Relaxed structures from a DFT study of N on O's site in amorphous In-Ga-Zn oxide (In:Ga:Zn = 2:3:1)

They can include metastable forms and reference structures, such as a clean host or a free molecule. Learned potentials proposed many of the starting structures, and made any amorphous part.

A periodic cell (Ga36In24O102Zn12), relaxed in r2SCAN:
174
Lattice="12.9499 0 0 0 12.9499 0 0 0 12.9499" pbc="T T T"
In 11.581 3.033 0.169
O 8.145 6.492 0.214
O 0.307 6.662 0.206
O 4.684 0.766 0.285
O 0.251 1.615 0.347
Zn 10.273 10.563 0.331
Ga 12.811 12.692 0.298
O 6.437 8.886 0.518
Zn 9.931 5.997 0.622
O 6.727 11.511 0.847
O 1.616 12.052 0.958
In 6.695 5.305 1.209
O 2.494 2.527 1.368
O 3.085 5.555 1.442
In 12.499 8.326 1.523
In 3.12 0.455 1.648
O 10.133 2.169 1.581
O 5.485 3.599 1.634
Ga 8.344 2.563 1.736
O 12.604 4.062 1.698
O 1.854 8.493 1.756
O 9.387 12.477 1.819
In 1.079 5.543 1.945
O 10.61 7.152 1.95
Ga 7.597 12.634 1.943
In 3.921 7.713 2.047
Ga 6.655 9.886 2.06
O 10.026 9.897 2.123
O 12.16 12.597 2.086
O 8.281 4.335 2.269
O 7.189 1.335 2.536
O 5.694 6.571 2.505
Ga 10.742 0.748 2.633
In 0.663 2.373 2.562
In 3.717 3.916 2.67
O 4.948 9.546 2.694
O 4.518 12.495 2.923
O 7.781 8.522 3.026
Ga 9.634 8.386 3.079
O 0.191 6.921 3.174
O 12.821 9.656 3.219
In 0.696 11.702 3.157
O 7.492 11.268 3.343
Ga 9.485 11.252 3.303
O 1.756 0.668 3.351
Zn 11.473 6.087 3.522
Zn 5.683 0.896 3.734
O 11.985 1.829 3.679
O 1.639 4.055 3.652
Ga 1.551 8.694 3.724
Ga 4.089 10.855 3.654
Ga 6.778 7.189 3.825
O 3.124 7.731 4.008
O 2.291 10.595 4.02
O 4.312 2.221 4.054
Ga 8.474 4.332 4.122
O 10.121 12.793 4.192
O 9.204 2.561 4.492
O 4.373 4.859 4.505
O 10.309 4.956 4.545
O 10.655 7.65 4.544
O 8.083 6.121 4.603
O 9.87 10.066 4.684
Zn 2.701 1.4 4.869
O 6.968 3.511 4.997
In 11.171 3.052 5.091
In 11.884 9.417 5.15
Ga 5.162 3.407 5.237
Zn 6.837 11.598 5.214
O 5.83 7.665 5.306
O 4.964 11.01 5.26
O 12.627 11.696 5.263
O 6.67 0.617 5.535
Ga 1.388 4.36 5.508
In 3.948 6.592 5.513
O 0.847 8.714 5.573
Ga 7.901 2.023 5.697
Ga 9.624 6.551 5.678
Ga 11.087 12.767 5.731
O 12.538 4.355 6.034
O 1.935 6.024 6.059
O 2.326 2.93 6.154
O 2.598 0.316 6.45
O 11.281 1.48 6.498
Ga 9.431 10.052 6.493
O 7.576 10.295 6.496
In 1.393 11.598 6.474
O 8.796 8.063 6.588
Ga 6.914 8.338 6.627
Ga 1.102 7.462 6.879
Ga 4.348 10.584 6.901
O 5.159 2.779 6.962
O 10.005 11.893 6.973
O 11.146 9.566 7.143
O 8.531 2.468 7.382
O 10.028 5.841 7.374
O 2.656 10.243 7.362
Zn 5.458 0.827 7.498
O 4.374 5.927 7.489
O 5.43 9.188 7.524
O 12.386 7.032 7.6
Ga 2.441 1.844 7.654
Ga 12.043 5.148 7.679
O 5.247 11.842 7.95
Ga 4.878 4.233 8.119
O 6.997 7.238 8.193
In 10.351 1.907 8.325
O 2.243 7.7 8.328
Zn 6.719 10.601 8.263
O 0.451 11.747 8.312
Ga 8.841 6.979 8.414
In 11.431 11.258 8.45
O 0.72 4.85 8.605
O 0.906 1.747 8.683
O 7.007 0.823 8.805
O 3.775 1.103 8.804
Ga 7.37 2.636 8.93
O 11.318 3.737 8.853
O 6.513 4.252 8.924
In 4.984 7.634 8.874
O 3.31 3.68 8.967
In 2.514 5.719 9.088
Ga 11.743 7.832 9.165
O 9.905 8.319 9.289
O 11.105 0.312 9.374
In 2.136 9.574 9.431
O 8.052 10.865 9.549
Zn 0.306 3.282 9.633
O 12.797 9.265 9.605
Zn 4.307 12.274 9.654
In 1.169 0.06 9.876
O 8.658 5.954 9.984
O 4.128 9.118 10.012
O 8.827 2.934 10.051
O 4.52 6.005 10.118
Ga 7.379 12.556 10.141
O 2.653 11.55 10.189
Ga 3.743 2.36 10.309
In 10.214 4.717 10.366
O 11.796 6.324 10.365
Ga 9.319 9.749 10.354
O 10.815 10.848 10.439
In 6.676 5.7 10.524
O 5.538 2.265 10.709
O 5.802 12.052 10.909
O 6.59 7.842 10.991
O 2.265 1.426 11.147
O 1.943 6.233 11.087
Ga 10.598 12.885 11.106
O 8.683 0.198 11.251
Ga 12.643 10.108 11.318
Ga 0.211 5.746 11.515
O 0.3 11.939 11.486
O 10.702 1.869 11.625
O 0.342 3.825 11.608
O 1.518 9.464 11.573
Ga 8.87 2.017 11.665
O 3.366 3.554 11.949
In 4.976 9.062 11.89
O 9.034 9.371 12.105
In 3.749 5.599 12.152
Zn 2.318 11.157 12.226
O 5.839 4.968 12.279
O 10.468 4.648 12.406
Ga 7.741 8.115 12.446
Ga 1.759 2.631 12.471
In 5.467 2.713 12.702
Zn 1.871 7.965 12.684
Ga 5.354 12.1 12.705
O 11.039 12.261 12.733
O 4.127 10.758 12.78
O 7.699 2.557 12.932
O 3.831 7.603 12.862
O 11.92 9.488 12.875

A periodic cell (Ga36In24NO101Zn12, charge +1), relaxed in r2SCAN:
174
Lattice="12.9499 0 0 0 12.9499 0 0 0 12.9499" pbc="T T T"
In 11.559 3.048 0.137
O 0.339 6.71 0.146
O 8.095 6.709 0.189
O 4.626 0.693 0.332
O 0.235 1.622 0.334
Ga 12.803 12.697 0.299
Zn 9.886 6.131 0.439
Zn 10.247 10.685 0.383
O 6.349 8.867 0.558
O 6.694 11.496 0.856
O 1.59 12.036 0.983
O 5.236 4.059 1.247
In 6.791 5.459 1.21
O 2.514 2.505 1.381
O 10.094 2.148 1.503
O 2.971 5.612 1.478
In 12.437 8.358 1.526
In 3.073 0.415 1.711
O 12.584 4.048 1.677
Ga 8.338 2.614 1.752
O 1.84 8.519 1.813
O 9.347 12.457 1.807
In 0.977 5.571 1.935
O 10.553 7.153 1.901
Ga 7.56 12.629 1.953
In 3.886 7.707 2.124
Ga 6.597 9.87 2.089
O 12.117 12.552 2.066
O 9.996 9.905 2.158
O 7.091 1.362 2.434
O 8.161 4.346 2.367
In 0.677 2.39 2.546
Ga 10.719 0.741 2.582
O 5.673 6.58 2.559
In 3.674 4.017 2.683
O 4.89 9.554 2.736
Ga 9.56 8.357 3.019
O 4.459 12.471 3.014
O 7.718 8.532 3.072
O 0.092 6.937 3.162
O 12.795 9.658 3.21
In 0.657 11.689 3.159
Ga 9.447 11.255 3.333
O 1.718 0.668 3.378
O 7.452 11.277 3.351
Zn 11.367 6.106 3.518
O 11.956 1.845 3.565
Zn 5.664 0.847 3.747
O 1.621 4.08 3.655
Ga 1.51 8.683 3.748
Ga 4.06 10.826 3.764
O 4.342 2.28 3.928
Ga 6.712 7.218 3.913
O 3.076 7.708 4.088
O 2.251 10.621 4.138
Ga 8.432 4.36 4.194
O 10.102 12.819 4.179
O 9.201 2.539 4.331
O 10.549 7.668 4.518
O 4.401 4.896 4.568
O 10.242 4.968 4.583
O 8.002 6.135 4.686
Zn 2.73 1.415 4.843
O 9.85 10.154 4.758
In 11.161 3.055 4.984
O 7.019 3.46 5.138
In 11.812 9.418 5.125
Ga 5.196 3.391 5.188
Zn 6.827 11.54 5.247
O 12.66 11.639 5.231
O 4.977 10.904 5.345
O 5.766 7.715 5.395
O 6.694 0.578 5.469
Ga 1.346 4.34 5.515
O 0.767 8.7 5.546
Ga 8.005 1.89 5.567
In 3.932 6.613 5.65
Ga 9.546 6.611 5.741
Ga 11.149 12.704 5.672
O 12.485 4.362 5.982
O 2.238 2.874 6.134
O 1.932 5.98 6.135
O 11.522 1.445 6.316
O 2.689 0.269 6.414
In 1.504 11.496 6.373
O 8.768 8.132 6.6
Ga 9.408 10.075 6.559
O 7.566 10.35 6.585
Ga 6.898 8.315 6.727
Ga 0.966 7.43 6.818
O 4.932 2.681 6.853
Ga 4.424 10.445 7.011
O 10.124 11.938 7.024
O 8.84 2.245 7.22
O 11.124 9.527 7.163
O 9.937 5.81 7.41
O 2.703 10.143 7.363
Zn 5.383 0.795 7.476
O 12.248 6.997 7.516
Ga 2.418 1.749 7.598
Ga 11.98 5.118 7.647
O 4.346 5.948 7.721
O 5.51 9.117 7.781
Ga 4.854 4.148 8.02
O 5.233 11.82 8.002
O 7.043 7.047 8.128
In 10.732 1.771 8.161
O 0.539 11.745 8.213
O 1.962 7.699 8.314
Zn 6.726 10.569 8.376
O 6.605 4.064 8.518
O 0.681 4.808 8.516
In 11.548 11.174 8.452
Ga 7.624 2.54 8.584
Ga 8.813 6.873 8.558
O 6.965 0.848 8.731
O 0.903 1.738 8.662
O 3.779 1.184 8.845
O 11.3 3.688 8.823
In 2.442 5.774 8.929
O 3.352 3.82 9.049
Ga 11.7 7.843 9.104
In 5.418 7.463 9.341
O 11.357 0.299 9.409
O 9.852 8.287 9.357
In 2.131 9.496 9.416
O 8.126 10.968 9.532
Zn 0.364 3.296 9.634
O 12.726 9.299 9.582
Zn 4.269 12.331 9.656
In 1.153 0.033 9.848
O 8.591 3.084 10.082
O 8.584 5.851 10.104
O 3.926 8.656 10.128
Ga 7.388 12.608 10.08
O 2.66 11.497 10.157
Ga 3.72 2.481 10.321
O 11.832 6.317 10.287
In 10.248 4.686 10.358
Ga 9.308 9.793 10.376
O 10.817 10.89 10.441
In 6.871 4.626 10.548
O 5.544 2.697 10.761
O 5.204 5.851 10.792
O 6.66 8.5 10.826
O 5.793 12.259 10.909
O 2.009 6.152 10.981
O 2.279 1.443 11.126
Ga 10.618 12.929 11.059
O 8.711 0.259 11.165
Ga 12.6 10.108 11.32
O 10.659 2.004 11.499
Ga 0.241 5.765 11.464
O 0.324 11.933 11.498
Ga 8.824 2.054 11.62
O 0.365 3.831 11.586
O 1.465 9.454 11.566
In 4.887 9.08 11.921
O 3.348 3.555 12.007
In 3.645 5.594 12.237
O 9.05 9.502 12.152
Zn 2.253 11.172 12.195
O 10.62 4.771 12.377
Ga 7.675 8.307 12.369
Ga 1.737 2.612 12.477
O 7.543 4.175 12.531
O 4.072 10.793 12.732
Ga 5.354 12.067 12.689
O 11.021 12.383 12.714
In 5.374 2.547 12.815
Zn 1.867 8.05 12.763
N 7.599 2.723 12.898
O 3.801 7.591 12.937
O 11.898 9.586 12.921

A periodic cell (Ga36In24NO101Zn12, charge +1), relaxed in HSE06:
174
Lattice="12.9499 0 0 0 12.9499 0 0 0 12.9499" pbc="T T T"
In 11.556 3.05 0.14
O 0.366 6.701 0.133
O 8.062 6.687 0.189
O 4.625 0.693 0.345
O 0.23 1.624 0.318
Ga 12.813 12.7 0.296
Zn 9.862 6.131 0.433
Zn 10.274 10.63 0.355
O 6.361 8.887 0.555
O 6.689 11.504 0.868
O 1.599 12.05 0.975
In 6.782 5.434 1.231
O 5.25 4.019 1.289
O 2.508 2.492 1.384
O 10.095 2.159 1.51
O 2.979 5.601 1.48
In 12.451 8.344 1.536
O 12.625 4.037 1.64
In 3.068 0.415 1.717
Ga 8.334 2.61 1.74
O 1.847 8.503 1.822
O 9.357 12.478 1.815
In 0.99 5.568 1.92
O 10.54 7.168 1.886
Ga 7.575 12.626 1.953
In 3.889 7.693 2.132
Ga 6.6 9.872 2.092
O 9.99 9.912 2.145
O 12.14 12.576 2.065
O 7.101 1.355 2.425
O 8.161 4.334 2.37
In 0.678 2.389 2.539
Ga 10.729 0.75 2.58
O 5.685 6.59 2.553
In 3.665 4.005 2.683
O 4.894 9.552 2.731
Ga 9.563 8.371 3.015
O 4.45 12.478 3.016
O 0.071 6.913 3.121
O 7.722 8.534 3.074
O 12.8 9.663 3.208
In 0.655 11.698 3.17
O 7.467 11.278 3.347
Ga 9.463 11.264 3.319
O 1.713 0.671 3.378
Zn 11.341 6.109 3.492
O 11.955 1.876 3.555
Zn 5.665 0.863 3.732
O 1.62 4.065 3.657
Ga 1.542 8.725 3.747
Ga 4.065 10.828 3.752
O 4.333 2.281 3.942
Ga 6.72 7.22 3.911
O 3.086 7.709 4.089
O 2.256 10.61 4.088
Ga 8.438 4.353 4.194
O 10.137 12.811 4.169
O 9.203 2.543 4.367
O 10.546 7.67 4.509
O 4.394 4.89 4.558
O 10.244 4.962 4.575
O 8.008 6.13 4.673
O 9.874 10.15 4.734
Zn 2.715 1.424 4.851
In 11.16 3.055 4.985
O 7.013 3.464 5.128
In 11.824 9.412 5.118
Ga 5.194 3.394 5.186
Zn 6.818 11.546 5.238
O 12.681 11.65 5.245
O 4.965 10.9 5.342
O 5.772 7.692 5.396
O 6.697 0.585 5.459
Ga 1.343 4.338 5.512
O 0.763 8.679 5.526
Ga 7.992 1.902 5.583
In 3.933 6.599 5.635
Ga 9.54 6.616 5.727
Ga 11.153 12.705 5.674
O 12.484 4.35 5.985
O 1.932 5.976 6.127
O 2.228 2.879 6.152
O 11.495 1.449 6.323
O 2.655 0.282 6.428
In 1.471 11.536 6.438
Ga 9.416 10.065 6.527
O 8.757 8.135 6.58
O 7.576 10.351 6.566
Ga 6.89 8.32 6.723
Ga 0.97 7.428 6.811
O 4.943 2.701 6.856
Ga 4.413 10.453 7.01
O 10.118 11.924 6.999
O 11.132 9.542 7.147
O 8.812 2.24 7.242
O 9.939 5.827 7.394
O 2.688 10.178 7.375
Zn 5.38 0.814 7.5
O 12.264 6.993 7.533
Ga 2.407 1.757 7.613
Ga 11.985 5.117 7.642
O 4.341 5.941 7.704
O 5.51 9.132 7.771
Ga 4.854 4.155 8.028
O 5.225 11.829 7.994
O 7.046 7.074 8.138
In 10.705 1.79 8.157
O 0.492 11.775 8.247
O 1.982 7.701 8.293
Zn 6.739 10.603 8.338
O 0.681 4.806 8.514
Ga 8.816 6.869 8.546
In 11.51 11.192 8.451
Ga 7.616 2.538 8.615
O 6.595 4.056 8.551
O 0.909 1.724 8.694
O 6.959 0.849 8.764
O 11.286 3.698 8.822
O 3.774 1.199 8.851
In 2.439 5.773 8.901
O 3.358 3.833 9.061
Ga 11.71 7.835 9.117
O 9.86 8.276 9.345
O 11.248 0.298 9.393
In 5.431 7.478 9.35
In 2.146 9.477 9.427
Zn 0.358 3.299 9.634
O 12.747 9.274 9.595
O 8.109 10.959 9.552
Zn 4.279 12.337 9.661
In 1.183 0.027 9.868
O 8.598 3.085 10.096
O 8.587 5.838 10.084
O 3.938 8.652 10.134
O 2.667 11.491 10.143
Ga 7.39 12.601 10.106
Ga 3.718 2.498 10.335
O 11.836 6.309 10.297
In 10.253 4.7 10.36
Ga 9.311 9.78 10.365
O 10.823 10.866 10.428
In 6.873 4.634 10.562
O 5.529 2.712 10.79
O 5.212 5.856 10.788
O 6.644 8.486 10.846
O 2.017 6.148 10.947
O 5.792 12.268 10.925
O 2.293 1.454 11.136
Ga 10.602 12.941 11.078
O 8.697 0.261 11.198
Ga 12.614 10.105 11.313
O 10.653 1.98 11.533
Ga 0.262 5.764 11.454
O 0.33 11.934 11.492
Ga 8.82 2.058 11.629
O 0.367 3.837 11.58
O 1.483 9.457 11.563
In 4.888 9.068 11.933
O 3.337 3.576 12.024
O 9.06 9.457 12.131
In 3.636 5.607 12.205
Zn 2.262 11.17 12.198
O 10.584 4.748 12.378
Ga 7.669 8.293 12.375
Ga 1.734 2.618 12.482
O 7.511 4.16 12.539
O 4.086 10.787 12.715
Ga 5.354 12.069 12.7
O 11.04 12.337 12.703
In 5.374 2.54 12.832
Zn 1.871 8.06 12.776
N 7.592 2.738 12.894
O 3.807 7.58 12.944
O 11.929 9.544 12.911

A periodic cell (Ga36In24O102Zn12), relaxed in HSE06:
174
Lattice="12.9499 0 0 0 12.9499 0 0 0 12.9499" pbc="T T T"
In 11.577 3.034 0.171
O 8.13 6.485 0.212
O 0.318 6.654 0.204
O 4.675 0.747 0.305
O 0.243 1.614 0.341
Zn 10.294 10.521 0.308
Ga 12.817 12.691 0.299
O 6.451 8.902 0.496
Zn 9.925 6.019 0.594
O 6.719 11.515 0.856
O 1.622 12.058 0.956
In 6.684 5.295 1.213
O 2.491 2.508 1.378
O 3.078 5.547 1.463
In 12.52 8.314 1.529
O 10.133 2.183 1.585
O 5.458 3.604 1.629
In 3.114 0.446 1.659
Ga 8.342 2.56 1.728
O 12.639 4.045 1.67
O 1.856 8.472 1.764
O 9.389 12.5 1.825
In 1.079 5.537 1.943
O 10.609 7.169 1.934
Ga 7.602 12.63 1.944
In 3.918 7.695 2.063
Ga 6.655 9.882 2.052
O 10.009 9.908 2.11
O 12.174 12.604 2.086
O 8.251 4.322 2.278
O 7.186 1.331 2.518
O 5.705 6.578 2.498
Ga 10.751 0.756 2.626
In 0.668 2.369 2.558
In 3.706 3.912 2.681
O 4.95 9.542 2.682
O 4.502 12.498 2.941
O 7.782 8.523 3.02
Ga 9.634 8.399 3.065
O 0.18 6.903 3.154
O 12.822 9.653 3.217
In 0.694 11.702 3.165
O 7.501 11.269 3.338
Ga 9.493 11.262 3.291
O 1.747 0.665 3.353
Zn 11.451 6.103 3.511
Ga 4.094 10.846 3.65
Zn 5.682 0.909 3.725
O 11.983 1.854 3.662
O 1.637 4.041 3.659
Ga 1.568 8.709 3.724
Ga 6.783 7.193 3.824
O 3.131 7.728 4.018
O 2.295 10.58 3.973
O 4.313 2.229 4.07
Ga 8.474 4.331 4.123
O 10.148 12.791 4.182
O 9.208 2.569 4.502
O 4.373 4.856 4.509
O 10.307 4.955 4.542
O 10.64 7.658 4.533
O 8.082 6.119 4.596
O 9.891 10.076 4.668
Zn 2.695 1.404 4.871
O 6.974 3.511 5.009
In 11.171 3.056 5.079
In 11.89 9.411 5.143
Ga 5.171 3.412 5.244
Zn 6.826 11.599 5.207
O 5.837 7.657 5.307
O 4.955 10.992 5.262
O 12.648 11.698 5.272
O 6.682 0.622 5.52
Ga 1.387 4.355 5.511
In 3.954 6.583 5.515
O 0.839 8.692 5.56
Ga 7.906 2.02 5.692
Ga 9.612 6.56 5.671
Ga 11.098 12.764 5.723
O 12.536 4.345 6.037
O 1.941 6.016 6.058
O 2.309 2.923 6.168
O 2.568 0.316 6.452
O 11.289 1.482 6.482
Ga 9.437 10.049 6.469
O 7.583 10.301 6.49
In 1.369 11.617 6.526
O 8.793 8.078 6.569
Ga 6.914 8.351 6.621
Ga 1.097 7.45 6.873
Ga 4.344 10.583 6.909
O 5.162 2.805 6.971
O 10.013 11.893 6.957
O 11.151 9.587 7.128
O 8.556 2.454 7.376
O 10.014 5.854 7.363
O 2.647 10.262 7.373
Zn 5.446 0.854 7.533
O 4.383 5.941 7.495
O 5.432 9.193 7.531
O 12.383 7.024 7.603
Ga 2.416 1.828 7.653
Ga 12.056 5.145 7.678
O 5.241 11.852 7.947
Ga 4.876 4.247 8.137
O 7.012 7.257 8.183
Zn 6.728 10.623 8.245
In 10.383 1.916 8.306
O 2.219 7.697 8.328
O 0.41 11.78 8.332
Ga 8.845 6.976 8.412
In 11.403 11.274 8.448
O 0.73 4.858 8.607
O 0.903 1.735 8.707
O 6.999 0.855 8.825
O 3.757 1.121 8.804
O 11.314 3.749 8.85
Ga 7.414 2.657 8.904
O 6.509 4.241 8.949
In 5.025 7.629 8.886
O 3.314 3.707 8.991
In 2.518 5.735 9.094
Ga 11.752 7.827 9.171
O 9.912 8.313 9.281
O 11.047 0.316 9.377
In 2.153 9.551 9.443
Zn 0.32 3.293 9.635
O 12.811 9.248 9.619
O 8.044 10.875 9.557
Zn 4.306 12.285 9.657
In 1.179 0.051 9.895
O 8.652 5.944 9.978
O 4.13 9.08 10.022
O 8.837 2.953 10.058
O 4.532 6.005 10.119
Ga 7.377 12.57 10.144
O 2.652 11.539 10.171
Ga 3.721 2.377 10.319
Ga 9.321 9.75 10.338
In 10.217 4.729 10.364
O 11.805 6.32 10.365
O 10.816 10.84 10.423
In 6.679 5.68 10.545
O 5.494 2.259 10.75
O 5.802 12.077 10.911
O 6.579 7.82 10.992
O 2.254 1.435 11.15
O 1.95 6.224 11.09
Ga 10.58 12.898 11.12
O 8.672 0.211 11.258
Ga 12.659 10.101 11.316
Ga 0.217 5.74 11.518
O 0.312 11.929 11.491
O 0.342 3.825 11.606
O 1.532 9.455 11.573
O 10.687 1.862 11.652
Ga 8.859 2.029 11.662
In 4.968 9.034 11.899
O 3.341 3.563 11.969
In 3.753 5.59 12.148
O 9.041 9.341 12.079
Zn 2.322 11.145 12.23
O 5.833 4.967 12.289
O 10.491 4.659 12.395
Ga 7.737 8.106 12.434
Ga 1.749 2.629 12.482
In 5.446 2.697 12.723
Zn 1.879 7.952 12.685
Ga 5.356 12.095 12.704
O 11.053 12.234 12.72
O 4.14 10.747 12.75
O 7.693 2.564 12.931
O 3.838 7.581 12.88
O 11.946 9.462 12.871

A periodic cell (Ga36In24NO101Zn12, net moment 1 μB), relaxed in r2SCAN:
174
Lattice="12.9499 0 0 0 12.9499 0 0 0 12.9499" pbc="T T T"
In 11.576 3.028 0.161
O 8.12 6.495 0.23
O 0.308 6.671 0.208
O 4.657 0.76 0.289
Zn 10.269 10.569 0.34
Ga 12.804 12.691 0.301
O 0.246 1.615 0.36
O 6.434 8.895 0.524
Zn 9.891 5.951 0.649
O 6.721 11.522 0.845
O 1.605 12.045 0.953
In 6.666 5.308 1.228
O 2.484 2.53 1.377
O 3.079 5.569 1.456
In 12.486 8.322 1.525
O 10.167 2.168 1.601
O 5.451 3.614 1.639
In 3.105 0.452 1.65
Ga 8.379 2.58 1.729
O 12.594 4.067 1.695
O 1.854 8.499 1.766
O 9.396 12.465 1.823
In 1.072 5.545 1.944
O 10.6 7.127 1.948
Ga 7.608 12.631 1.943
In 3.912 7.717 2.061
Ga 6.645 9.894 2.066
O 10.038 9.883 2.13
O 12.154 12.585 2.089
O 8.298 4.36 2.257
O 7.202 1.341 2.514
O 5.681 6.578 2.527
In 0.655 2.376 2.564
Ga 10.75 0.744 2.651
In 3.702 3.924 2.688
O 4.938 9.555 2.701
O 4.503 12.498 2.934
O 7.776 8.522 3.027
Ga 9.625 8.368 3.071
O 0.187 6.923 3.178
O 12.822 9.648 3.22
In 0.691 11.696 3.156
O 1.747 0.662 3.342
Ga 9.489 11.242 3.306
O 7.493 11.262 3.336
Zn 11.471 6.081 3.528
Zn 5.688 0.903 3.71
O 12 1.816 3.699
O 1.634 4.06 3.655
Ga 1.541 8.683 3.731
Ga 4.082 10.86 3.671
Ga 6.774 7.198 3.838
O 3.118 7.734 4.026
O 4.319 2.222 4.063
Ga 8.482 4.341 4.115
O 2.283 10.604 4.054
O 10.112 12.79 4.202
O 9.216 2.56 4.439
O 4.367 4.856 4.53
O 10.648 7.646 4.541
O 10.31 4.956 4.561
O 8.083 6.126 4.604
O 9.865 10.066 4.691
Zn 2.713 1.383 4.851
O 6.98 3.507 4.979
In 11.172 3.048 5.095
In 11.872 9.41 5.145
Ga 5.176 3.405 5.243
Zn 6.843 11.603 5.21
O 5.829 7.672 5.32
O 4.972 11.01 5.267
O 12.615 11.675 5.254
O 6.688 0.615 5.492
Ga 1.396 4.355 5.513
In 3.95 6.595 5.531
Ga 7.922 2.003 5.644
O 0.843 8.724 5.586
Ga 9.62 6.555 5.688
Ga 11.091 12.758 5.734
O 12.545 4.351 6.037
O 2.325 2.911 6.146
O 1.934 6.021 6.071
O 2.563 0.28 6.414
In 1.4 11.529 6.432
O 11.297 1.473 6.492
Ga 9.431 10.054 6.5
O 7.579 10.306 6.498
O 8.793 8.07 6.591
Ga 6.916 8.347 6.638
Ga 1.1 7.464 6.887
Ga 4.365 10.596 6.913
O 5.194 2.791 6.974
O 10.018 11.885 6.984
O 11.145 9.549 7.144
O 8.582 2.457 7.317
O 10.019 5.846 7.382
O 2.679 10.226 7.366
Zn 5.435 0.858 7.539
O 4.384 5.934 7.507
O 5.446 9.202 7.544
Ga 2.384 1.785 7.612
O 12.382 7.027 7.605
Ga 12.063 5.144 7.68
O 5.251 11.865 7.96
Ga 4.887 4.233 8.142
O 7 7.235 8.199
In 10.397 1.901 8.33
O 2.236 7.708 8.334
Zn 6.729 10.623 8.263
O 0.478 11.71 8.289
Ga 8.839 6.978 8.424
In 11.454 11.234 8.446
O 0.73 4.862 8.625
O 0.866 1.741 8.659
O 7.015 0.856 8.796
O 3.723 1.104 8.777
Ga 7.439 2.66 8.835
O 11.342 3.747 8.845
O 6.53 4.24 8.945
In 4.999 7.646 8.892
O 3.312 3.711 8.978
In 2.528 5.734 9.09
Ga 11.734 7.833 9.165
O 9.898 8.322 9.298
O 11.166 0.295 9.363
In 2.135 9.586 9.43
Zn 0.326 3.284 9.64
O 12.789 9.264 9.608
O 8.054 10.88 9.553
Zn 4.299 12.295 9.664
In 1.135 0.055 9.858
O 8.903 2.91 9.963
O 8.663 5.947 9.993
O 4.124 9.125 10.021
O 4.535 6.016 10.134
Ga 7.379 12.58 10.13
O 2.645 11.568 10.195
Ga 3.684 2.368 10.292
In 10.236 4.724 10.357
O 11.791 6.333 10.382
Ga 9.312 9.758 10.361
O 10.815 10.846 10.438
In 6.683 5.706 10.537
O 5.448 2.226 10.71
O 5.806 12.07 10.905
O 6.595 7.853 10.996
O 2.199 1.459 11.122
O 1.951 6.254 11.089
Ga 10.631 12.863 11.088
O 8.716 0.198 11.212
Ga 12.64 10.103 11.323
Ga 0.226 5.762 11.511
O 0.284 11.94 11.48
O 10.751 1.855 11.587
Ga 8.92 2.021 11.6
O 0.32 3.844 11.616
O 1.516 9.47 11.573
In 4.975 9.066 11.897
O 3.33 3.573 11.961
O 9.03 9.38 12.113
In 3.748 5.606 12.161
Zn 2.316 11.165 12.22
O 5.84 4.965 12.284
O 10.37 4.589 12.412
Ga 1.741 2.642 12.484
Ga 7.74 8.122 12.457
In 5.427 2.712 12.693
Zn 1.875 7.979 12.694
Ga 5.35 12.108 12.7
O 11.034 12.263 12.736
O 4.125 10.765 12.775
N 7.677 2.537 12.89
O 3.833 7.608 12.873
O 11.916 9.49 12.88
